Relaxed crystal structures

ScTi2B6 (P6/mmm), relaxed in r2SCAN:
{"group": "P6/mmm", "cell": {"a": 3.055, "c": 10.009}, "sites": [["Sc", "1a", 0, 0, 0], ["Ti", "2e", 0, 0, 0.3404], ["B", "4h", "1/3", "2/3", 0.1791], ["B", "2d", "1/3", "2/3", 0.5]]}

ScTi2B6 (P6/mmm), relaxed in r2SCAN:
{"group": "P6/mmm", "cell": {"a": 5.302, "c": 3.322}, "sites": [["Sc", "1a", 0, 0, 0], ["Ti", "2c", "1/3", "2/3", 0], ["B", "6k", 0.3365, 0, 0.5]]}

ScTiH4 (P4/mmm), relaxed in r2SCAN:
{"group": "P4/mmm", "cell": {"a": 3.24, "c": 4.618}, "sites": [["Sc", "1a", 0, 0, 0], ["Ti", "1d", 0.5, 0.5, 0.5], ["H", "4i", 0, 0.5, 0.2682]]}

ScTiRuRh (F-43m), relaxed in r2SCAN:
{"group": "F-43m", "cell": {"a": 6.268}, "sites": [["Sc", "4a", 0, 0, 0], ["Ti", "4b", 0.5, 0.5, 0.5], ["Ru", "4c", 0.25, 0.25, 0.25], ["Rh", "4d", 0.75, 0.75, 0.75]]}

ScTiRuRh (P4mm), relaxed in r2SCAN:
{"group": "P4mm", "cell": {"a": 3.13, "c": 6.321}, "sites": [["Sc", "1a", 0, 0, 0], ["Ru", "1b", 0.5, 0.5, 0.2659], ["Ti", "1a", 0, 0, 0.4909], ["Rh", "1b", 0.5, 0.5, 0.7353]]}

ScTiB4 (Pmmm), relaxed in r2SCAN:
{"group": "Pmmm", "cell": {"a": 3.078, "b": 5.346, "c": 3.37}, "sites": [["Sc", "1a", 0, 0, 0], ["Ti", "1f", 0.5, 0.5, 0], ["B", "2n", 0, 0.3379, 0.5], ["B", "2p", 0.5, 0.1732, 0.5]]}

ScTi2B6 (R-3m), relaxed in r2SCAN:
{"group": "R-3m", "cell": {"a": 5.3, "c": 9.969}, "sites": [["Sc", "3a", 0, 0, 0], ["Ti", "6c", 0, 0, 0.3333], ["B", "18g", 0.3313, 0, 0.5]]}

ScTiRu2 (Fm-3m), relaxed in PBEsol:
{"group": "Fm-3m", "cell": {"a": 6.202}, "sites": [["Sc", "4a", 0, 0, 0], ["Ti", "4b", 0.5, 0.5, 0.5], ["Ru", "8c", 0.25, 0.25, 0.25]]}

ScTiOs2 (Fm-3m), relaxed in PBEsol:
{"group": "Fm-3m", "cell": {"a": 6.23}, "sites": [["Sc", "4a", 0, 0, 0], ["Ti", "4b", 0.5, 0.5, 0.5], ["Os", "8c", 0.25, 0.25, 0.25]]}

ScTiRu2 (P4/mmm), relaxed in PBEsol:
{"group": "P4/mmm", "cell": {"a": 3.092, "c": 6.264}, "sites": [["Sc", "1a", 0, 0, 0], ["Ti", "1b", 0, 0, 0.5], ["Ru", "2h", 0.5, 0.5, 0.265]]}

ScTi2Ru3 (P4/mmm), relaxed in PBEsol:
{"group": "P4/mmm", "cell": {"a": 3.075, "c": 9.329}, "sites": [["Sc", "1a", 0, 0, 0], ["Ti", "2g", 0, 0, 0.3351], ["Ru", "2h", 0.5, 0.5, 0.1802], ["Ru", "1d", 0.5, 0.5, 0.5]]}

ScTi2Os3 (P4/mmm), relaxed in PBEsol:
{"group": "P4/mmm", "cell": {"a": 3.088, "c": 9.383}, "sites": [["Sc", "1a", 0, 0, 0], ["Ti", "2g", 0, 0, 0.3352], ["Os", "2h", 0.5, 0.5, 0.1799], ["Os", "1d", 0.5, 0.5, 0.5]]}

ScTi2Ru3 (P4/mmm), relaxed in r2SCAN:
{"group": "P4/mmm", "cell": {"a": 3.097, "c": 9.395}, "sites": [["Sc", "1a", 0, 0, 0], ["Ti", "2g", 0, 0, 0.3351], ["Ru", "2h", 0.5, 0.5, 0.1806], ["Ru", "1d", 0.5, 0.5, 0.5]]}

ScTi2Ru3 (P-3m1), relaxed in r2SCAN:
{"group": "P-3m1", "cell": {"a": 4.387, "c": 5.392}, "sites": [["Sc", "1a", 0, 0, 0], ["Ti", "2d", "1/3", "2/3", 0.6642], ["Ru", "1b", 0, 0, 0.5], ["Ru", "2d", "1/3", "2/3", 0.1767]]}
